Relaxed structures: amorphous Si87Ca13 oxynitride with 53% N

A learned potential made each cell by melting and quenching, and DFT then relaxed it at 0 K.

A cell of the glass, with its volume free (Ca5N32O29Si36), relaxed in r2SCAN+rVV10:
102
Lattice="10.7662 0 0 0 10.7662 0 0 0 10.7662" pbc="T T T"
O 2.532 0.442 0.181
N 2.862 4.108 0.194
Ca 3.149 7.226 0.176
O 6.09 8.824 0.325
Si 3.926 10.293 0.33
N 8.721 5.307 0.368
Si 6.662 10.412 0.376
N 5.253 0.586 0.601
O 5.648 3.368 0.552
O 0.095 0.128 0.677
O 1.434 6.366 1.219
Si 10.412 1.684 1.251
N 7.903 10.729 1.398
Si 5.317 2.064 1.465
Si 2.609 3.218 1.506
N 3.514 9.223 1.59
Si 8.279 5.897 1.843
Ca 9.71 9.25 1.833
O 8.323 7.585 1.893
O 3.741 2.095 2.001
N 1.062 2.339 1.968
O 9.3 1.864 2.411
N 3.865 6.562 2.489
Si 7.841 1.078 2.639
Si 2.197 5.91 2.571
Ca 2.239 0.13 2.728
N 6.395 2.015 2.828
O 9.51 5.345 2.79
N 6.823 6.029 2.833
N 2.348 4.237 2.885
Si 4.24 8.322 2.88
Si 5.203 5.594 3.198
Si 7.174 7.787 3.158
O 5.009 3.965 3.277
N 5.806 8.652 3.276
O 0.3 9.995 3.44
Si 1.273 3.112 3.531
O 1.103 6.29 3.777
Si 10.524 5.414 3.993
O 8.06 0.449 4.101
Si 5.399 2.619 4.214
N 8.437 8.454 4.307
O 3.284 8.599 4.296
O 2.049 1.938 4.386
O 0.161 3.875 4.449
O 4.953 6.029 4.739
O 5.083 1.025 4.806
Si 0.316 9.734 5.027
Si 8.314 10.033 5.135
O 9.704 5.954 5.302
Si 9.367 7.563 5.445
O 0.141 8.146 5.417
N 1.839 10.31 5.622
N 4.949 3.38 5.763
Si 3.09 9.152 5.812
Si 1.953 1.248 5.875
N 9.803 10.439 5.936
Si 4.621 5.071 5.958
Si 5.646 0.136 6.088
O 7.021 10.049 6.093
O 3.054 5.473 6.436
N 4.46 9.781 6.603
N 0.548 1.828 6.678
O 8.489 7.698 6.786
O 5.656 5.634 7.049
N 3.089 1.701 7.072
Ca 0.047 4.574 7.081
N 5.948 1.272 7.322
Si 4.659 2.421 7.266
Si 10.304 0.532 7.42
N 2.754 8.185 7.415
Si 2.675 6.379 7.766
Si 1.64 2.064 8.062
Si 4.242 8.974 8.102
N 8.913 1.085 8.209
Si 9.144 7.722 8.281
N 10.352 8.868 8.268
Si 7.196 0.975 8.485
N 1.188 6.48 8.526
N 1.794 3.636 8.578
O 9.68 3.703 8.596
Si 5.411 6.132 8.551
O 9.351 6.073 8.575
N 5.454 7.863 8.579
Si 1.041 8.17 8.555
N 0.855 0.637 8.763
N 4.677 3.274 8.771
N 3.764 5.815 8.98
Si 9.017 2.463 9.275
Si 3.231 4.099 9.354
N 6.92 10.321 9.385
N 7.303 2.422 9.467
N 6.542 5.264 9.489
N 7.995 7.705 9.545
Si 6.637 8.65 9.539
O 3.956 9.749 9.501
Si 6.1 3.578 9.76
Si 8.114 5.966 9.752
O 1.499 8.964 9.99
Si 1.198 10.603 10.2
Ca 0.28 4.878 10.325
O 9.927 2.403 10.666

A cell of the glass, with its volume free (Ca6N32O28Si35), relaxed in r2SCAN+rVV10:
101
Lattice="10.7325 0 0 0 10.7325 0 0 0 10.7325" pbc="T T T"
Si 4.942 1.117 0.023
O 4.618 2.723 0.086
N 0.083 9.344 0.054
Si 9.108 9.364 0.089
N 6.701 6.629 0.228
N 6.601 0.787 0.363
N 1.144 2.127 0.44
N 9.141 1.944 1.104
O 7.41 4.021 1.119
N 2.461 8.874 1.119
O 3.984 0.494 1.209
O 4.964 4.893 1.234
N 5.349 9.029 1.201
Si 1.588 3.622 1.27
O 8.098 9.377 1.341
N 0.67 5.142 1.426
Si 6.519 5.388 1.418
Si 6.653 10.126 1.431
Si 0.078 1.477 1.609
Si 4.486 3.388 1.582
Si 0.843 9.395 1.602
Si 3.841 9.68 1.766
Si 8.382 3.117 2.092
O 2.99 3.611 2.102
N 0.177 10.731 2.324
O 5.292 2.463 2.617
O 0.554 8.121 2.647
O 0.795 2.621 2.745
O 9.459 4.137 2.678
Si 10.371 5.432 2.765
O 6.547 0.046 2.897
Ca 2.755 7.146 3.013
N 6.542 5.595 3.121
O 3.629 9.437 3.326
N 9.199 6.67 3.353
Si 6.339 1.55 3.47
N 7.778 2.431 3.557
O 0.725 5.961 3.958
Si 10.583 7.483 4.011
Si 7.896 5.873 4.194
Si 1.039 2.268 4.414
Si 5.426 5.614 4.531
O 1.53 0.77 4.649
N 4.013 6.494 4.763
O 5.625 1.108 4.865
Si 8.626 2.98 5.041
O 4.988 4.044 5.047
O 8.583 4.607 4.952
Ca 10.194 10.689 5.003
N 10.266 2.528 5.115
O 2.3 3.184 5.081
Ca 3.513 10.679 5.065
N 0.07 8.431 5.328
N 6.772 6.328 5.398
Si 3.691 3.576 6.001
N 7.573 2.328 6.271
Si 6.016 1.58 6.4
Si 3.572 6.434 6.412
Ca 0.664 4.235 6.553
N 4.376 2.098 6.837
Si 0.593 7.742 6.779
N 2.406 7.736 6.848
O 6.836 8.59 6.803
Si 6.584 6.978 6.915
N 3.118 4.853 6.983
O 9.427 0.446 7.147
N 10.564 6.339 7.218
N 4.458 9.864 7.297
O 9.125 4.16 7.446
O 4.99 6.698 7.354
O 2.271 10.704 7.363
N 6.659 0.443 7.576
Si 8.148 1.307 7.573
Si 2.972 9.154 7.662
Si 6.058 9.577 7.864
Si 3.657 0.911 7.981
Si 9.278 5.696 8.025
N 7.676 6.366 8.136
O 0.24 8.78 8.078
N 0.269 2.669 8.522
Ca 0.3 0.294 8.621
O 2.706 1.977 8.838
Si 9.561 3.425 8.872
N 8.272 2.287 9.094
O 2.626 9.083 9.249
O 4.567 0.541 9.325
Ca 4.068 4.975 9.287
N 6.315 8.572 9.343
Si 1.523 2.751 9.598
N 9.854 5.012 9.63
Si 7.515 7.294 9.561
Si 10.718 8.092 9.562
N 9.047 7.92 9.907
O 8.834 10.705 9.946
N 1.162 6.98 10.03
N 1.969 4.282 10.249
Si 0.637 5.4 10.426
N 3.985 7.028 10.43
Si 2.601 7.92 10.4
Si 8.148 1.358 10.52
Si 5.42 7.844 10.683

A cell of the glass, with its volume free (Ca5N32O29Si36), relaxed in r2SCAN+rVV10:
102
Lattice="10.7946 0 0 0 10.7946 0 0 0 10.7946" pbc="T T T"
Si 4.391 0.757 0.158
Si 3.667 3.764 0.169
Si 9.561 5.553 0.294
N 0.073 6.697 0.473
Si 5.839 4.468 0.89
N 4.35 8.732 0.942
Si 8.46 2.825 1.165
O 6.132 5.98 1.228
O 8.64 6.614 1.391
Si 7.17 7.222 1.418
N 6.812 3.167 1.47
N 9.37 4.25 1.519
O 4.89 1.067 1.712
O 2.429 7.124 1.674
N 4.403 3.868 1.781
Ca 0.694 2.182 1.947
Si 0.848 6.836 1.959
O 8.963 1.569 2.074
Si 5.455 2.519 2.338
Si 3.506 8.163 2.338
O 10.756 10.754 2.73
O 2.554 9.588 2.765
N 0.729 5.476 2.899
O 6.718 7.8 2.865
O 0.327 8.178 2.857
Si 10.036 4.76 3.068
Si 9.14 0.357 3.155
Si 0.997 9.606 3.261
N 8.055 9.966 3.285
O 2.13 1.845 3.643
Ca 3.008 5.171 3.583
O 10.333 3.26 3.673
Ca 3.966 0.452 3.821
N 3.9 7.355 3.757
O 5.585 2.163 3.886
Si 6.881 9.029 3.946
O 9.161 5.639 4.256
O 5.298 9.462 4.395
O 9.265 1.074 4.619
Ca 9.631 8.187 4.785
O 0.931 9.724 4.885
Si 9.884 2.494 5.063
Si 4.312 8.182 5.129
Si 2.133 2.352 5.188
N 2.992 3.745 5.448
N 7.448 8.508 5.501
N 8.64 3.388 5.743
Ca 6.824 2.038 5.843
Si 8.988 5.008 5.79
O 3.118 1.148 5.886
N 0.562 2.411 5.942
O 0.547 7.607 6.212
N 3.081 8.794 6.224
Si 1.424 9.027 6.298
O 2.434 6.02 6.545
N 5.158 7.603 6.552
N 10.481 5.078 6.709
N 7.781 5.919 6.729
Si 6.85 7.422 6.68
N 9.535 9.624 6.707
Si 2.972 4.516 6.911
Si 7.907 9.638 6.914
Si 0.904 6.271 7.085
Si 0.285 3.479 7.263
N 7.206 0.291 7.359
Si 3.673 1.032 7.422
O 4.439 4.584 7.629
Si 4.25 8.748 7.563
N 4.585 10.419 7.572
O 1.071 9.637 7.772
N 5.082 2.007 8.021
N 1.722 3.993 8.08
N 7.345 8.317 8.065
O 10.012 2.77 8.24
Si 10.243 9.787 8.189
O 2.334 1.216 8.302
O 6.985 3.905 8.328
Si 7.908 5.211 8.286
Si 5.893 0.423 8.377
Si 5.355 3.631 8.571
N 1.052 6.49 8.775
O 9.85 0.307 9.034
N 4.267 8.401 9.269
N 9.83 8.475 9.326
Si 1.23 4.911 9.499
Si 8.208 7.853 9.472
Si 10.059 1.821 9.578
N 8.435 6.038 9.627
Si 2.137 1.255 9.935
Si 0.404 7.608 9.892
N 5.128 4.239 10.146
O 10.547 4.538 10.062
N 5.714 10.761 10.093
O 8.739 2.338 10.434
O 1.587 8.592 10.361
Si 3.119 9.011 10.435
Si 5.547 8.983 10.444
N 0.681 1.807 10.475
N 3.476 2.178 10.539
N 2.952 10.677 10.627
O 2.372 4.694 10.675
N 7.054 8.218 10.777

A cell of the glass, with its volume free (Ca5N32O27Si35), relaxed in r2SCAN+rVV10:
99
Lattice="10.5791 0 0 0 10.5791 0 0 0 10.5791" pbc="T T T"
O 9.359 1.976 0.023
O 6.508 0.724 0.146
O 2.574 4.037 0.066
N 7.699 5.702 0.196
Si 5.522 2.087 0.252
O 10.424 5.101 0.352
N 1.641 1.398 0.561
O 5.11 8.323 0.57
Si 10.518 1.161 0.863
N 0.204 10.002 1.034
Si 1.965 10.267 0.972
N 8.56 8.139 1.123
Si 4.934 6.81 1.367
Si 7.847 6.641 1.611
N 5.014 2.002 1.816
Si 0.026 5.684 1.864
Si 10.032 8.664 1.88
Ca 5.087 10.31 2.017
N 0.562 7.264 2.201
N 2.738 9.703 2.322
O 10.314 1.741 2.38
O 7.237 3.463 2.38
N 6.347 6.612 2.395
N 3.576 6.796 2.416
O 0.846 4.413 2.479
N 8.994 5.735 2.498
O 4.695 4.465 2.739
Si 5.636 3.144 2.822
Si 0.226 3.072 3.136
Si 8.284 4.407 3.224
Si 3.184 8.323 3.186
Si 3.937 5.582 3.643
N 9.924 8.971 3.584
O 4.76 8.751 3.664
O 9.506 3.589 3.907
Si 0.597 7.711 3.942
O 1.38 2.554 4.149
Si 6.444 6.304 4.214
Ca 1.613 0.12 4.315
O 2.672 4.887 4.404
N 6.425 10.541 4.446
O 3.743 0.644 4.539
N 5.68 2.689 4.492
N 7.342 4.859 4.532
N 2.141 8.077 4.515
N 7.232 7.802 4.723
Si 5.892 8.915 4.819
Si 5.162 1.152 4.938
N 4.901 6.231 4.875
Si 8.907 8.336 4.898
Si 7.908 0.376 5.162
O 8.142 1.939 5.158
Si 1.999 3.65 5.193
N 10.138 7.036 5.166
Si 7.064 3.304 5.302
N 8.777 9.772 5.867
N 0.896 4.406 6.304
O 5.093 9.024 6.268
O 1.017 0.754 6.436
N 2.909 2.82 6.382
Si 10.439 5.85 6.407
Ca 3.369 6.976 6.505
O 5.428 1.092 6.605
N 7.034 3.497 6.897
O 8.891 5.652 6.888
Si 2.251 1.388 7.222
Si 4.898 10.3 7.335
O 0.844 6.519 7.532
Si 2.069 3.891 7.584
N 3.266 0.036 7.711
Ca 4.992 3.266 7.731
Si 7.832 4.689 7.656
Ca 10.08 10.344 7.749
N 3.235 4.959 8.185
O 6.504 5.388 8.425
O 7.821 1.506 8.598
N 1.792 2.457 8.572
N 1.197 8.872 8.584
O 4.018 8.193 8.673
N 5.829 9.985 8.711
Si 2.743 9.376 8.818
N 8.882 4.122 8.939
Si 0.775 7.304 8.971
Si 7.262 0.141 9.339
N 9.662 7.061 9.396
O 6.894 7.754 9.44
N 8.605 9.775 9.433
Si 5.453 8.494 9.508
Si 8.201 2.72 9.649
Si 3.119 5.38 9.834
O 4.152 2.076 9.854
O 1.955 6.572 9.932
Si 8.443 8.215 9.931
Si 6.307 5.055 10.032
Si 9.199 5.476 9.954
Si 2.525 2.479 10.139
N 6.552 3.29 10.13
O 2.99 9.874 10.337
N 4.767 5.727 10.552

A cell of the glass, with its volume free (Ca5N32O29Si36), relaxed in r2SCAN+rVV10:
102
Lattice="10.8544 0 0 0 10.8544 0 0 0 10.8544" pbc="T T T"
Si 10.28 0.947 0.229
Si 3.879 5.697 0.152
O 8.737 1.433 0.293
O 4.39 4.177 0.338
O 3.798 1.778 0.367
Si 9.917 8.882 0.568
O 10.623 4.486 0.75
Si 1.383 4.398 0.805
N 2.273 5.861 0.778
N 6.42 2.368 0.908
N 7.979 4.729 0.871
N 5.034 6.634 1.047
Si 1.769 7.489 0.964
N 2.46 10.474 1.026
Si 4.76 2.77 1.129
Si 6.695 5.913 1.135
Ca 6.512 9.144 1.104
N 0.109 7.687 1.342
N 8.821 9.476 1.662
O 10.765 1.377 1.758
Si 9.383 4.545 1.772
Si 7.277 3.497 1.885
N 3.005 8.09 2.073
O 7.353 7.063 2.183
N 1.676 3.931 2.441
N 6.203 4.661 2.507
Si 4.273 7.074 2.55
Si 2.812 9.759 2.483
N 8.789 3.064 2.613
N 4.49 2.701 2.894
O 9.624 5.708 2.885
Si 10.544 7.035 2.873
Si 9.77 1.705 3.017
N 4.195 10.561 3.239
Si 9.122 9.556 3.3
N 3.802 5.606 3.392
Si 4.945 4.271 3.547
Si 2.145 5.244 3.544
N 5.373 8.057 3.491
N 1.188 6.627 3.607
O 9.232 0.326 3.712
Si 1.453 2.877 3.746
O 1.76 9.587 3.746
Si 3.949 1.332 3.833
Si 7.007 7.493 3.767
O 2.319 1.545 3.928
N 10.302 8.398 3.932
O 7.827 8.854 4.009
O 10.794 2.412 4.145
Si 1.106 8.22 4.371
Si 4.954 9.482 4.355
O 1.886 4.114 4.839
O 6.191 10.253 5.094
N 5.331 4.168 5.223
N 7.075 6.515 5.17
N 4.493 1.386 5.474
O 3.971 9.144 5.612
O 1.787 7.879 5.797
Si 5.772 5.658 6.036
Si 5.798 0.451 6.252
Si 5.19 2.82 6.26
Ca 10.294 3.336 6.276
N 4.347 6.511 6.42
Si 3.325 7.846 6.352
N 9.671 5.673 6.546
Si 8.139 6.354 6.58
N 6.594 1.901 6.653
O 9.161 1.895 7.31
Ca 2.754 4.687 7.276
N 6.857 5.365 7.394
Ca 2.944 1.078 7.488
O 4.261 3.117 7.527
O 7.985 7.692 7.615
O 5.464 10.43 7.634
O 1.482 2.717 7.706
Si 7.725 2.028 7.939
O 3.09 8.197 7.946
Si 10.384 5.66 8.097
N 1.071 6.272 8.321
Ca 5.304 7.454 8.503
O 10.489 4.073 8.572
Si 7.484 5.012 9.029
Si 2.204 7.249 8.997
Si 0.744 3.018 9.119
O 8.99 5.916 9.07
N 7.171 0.885 9.154
N 7.544 3.313 9.191
Si 6.146 10.409 9.199
Si 8.013 7.556 9.292
N 2.526 0.078 9.404
O 3.598 6.21 9.443
O 6.903 8.921 9.457
O 0.063 1.815 9.898
N 6.84 6.334 10.028
O 1.762 3.665 10.25
O 9.215 8.133 10.167
N 1.886 8.265 10.3
Si 7.421 2.029 10.393
Si 1.592 9.983 10.422
N 5.115 10.358 10.506
Si 3.623 0.25 10.706
N 10.772 10.206 10.719

A cell of the glass, with its volume free (Ca6N32O28Si35), relaxed in r2SCAN+rVV10:
101
Lattice="10.6983 0 0 0 10.6983 0 0 0 10.6983" pbc="T T T"
Si 4.058 1.465 0.139
Si 7.155 6.966 0.105
Si 1.511 1.019 0.232
N 9.57 3.767 0.192
N 1.806 8.352 0.246
O 8.941 9.632 0.475
O 10.497 6.434 0.617
Si 3.325 9.138 0.597
N 5.736 6.28 0.668
N 3.023 0.138 0.813
Si 6.295 1.667 1.015
N 4.764 2.497 1.32
Si 0.804 7.477 1.325
Si 9.188 2.253 1.358
O 7.446 2.834 1.407
N 0.525 1.725 1.49
N 7.989 7.394 1.611
O 4.046 8.271 1.729
Si 8.953 8.785 1.798
O 1.658 4.2 1.999
Si 4.822 6.85 1.956
N 6.375 0.362 2.064
O 10.554 8.574 2.142
N 3.971 5.478 2.453
O 1.596 6.773 2.51
Si 1.275 2.758 2.657
Ca 5.964 4.136 2.664
N 8.89 1.334 2.928
Si 2.376 5.393 2.858
Ca 4.244 0.677 3.066
Si 7.411 7.668 3.244
Ca 0.654 10.548 3.21
Si 7.501 0.204 3.274
N 5.773 7.295 3.347
N 8.199 9.265 3.298
O 2.636 9.727 3.404
O 2.5 2.089 3.468
N 0.036 3.106 3.833
Si 9.634 1.895 4.388
N 1.942 5.051 4.553
O 7.915 6.852 4.562
O 5.963 3.14 4.728
O 9.887 5.503 4.779
Si 4.995 7.604 4.809
Si 3.089 9.149 4.794
N 6.961 0.469 4.95
Si 0.38 4.397 4.883
N 3.257 7.458 4.946
O 10.294 0.566 5.039
O 4.831 9.265 4.961
Ca 3.663 3.141 5.316
O 4.312 0.891 5.44
Si 6.932 2.123 5.564
N 8.596 2.663 5.567
Si 8.855 6.3 5.748
Si 2.485 6.19 5.761
O 2.265 9.972 5.923
O 5.761 6.885 6.022
Ca 8.961 9.861 6.142
Si 5.719 0.036 6.346
N 0.244 3.918 6.525
O 3.752 5.363 6.479
Si 3.173 0.477 6.626
N 9.358 7.492 6.771
Si 9.325 3.488 6.854
O 8.298 4.939 6.993
N 1.332 6.4 6.996
N 6.332 1.569 7.104
N 2.465 1.889 7.085
O 6.713 9.419 7.1
Si 4.884 6.316 7.285
N 4.413 10.351 7.502
Si 0.98 4.861 7.777
Si 10.59 7.039 7.82
O 4.032 7.581 7.851
O 9.522 2.722 8.262
N 5.749 5.571 8.424
Si 3.869 9.075 8.446
Si 2.874 2.666 8.469
O 2.232 4.193 8.548
O 2.28 9.425 8.505
N 8.738 10.222 8.546
O 4.506 3.057 8.56
Si 7.271 5.041 8.62
Si 7.419 9.281 8.558
Si 5.955 2.208 8.651
N 10.529 5.554 8.791
O 0.019 8.24 8.894
N 7.19 3.38 9.102
Si 1.126 9.162 9.577
Si 8.733 2.836 9.685
O 6.964 8.26 9.691
N 8.147 5.919 9.84
N 5.67 1.206 10.05
N 2.62 2.034 10.028
O 4.317 9.025 10.001
N 0.465 10.665 10.042
Si 9.426 10.661 10.006
Si 9.741 5.379 10.322
Ca 4.371 4.701 10.371
N 8.8 1.404 10.581
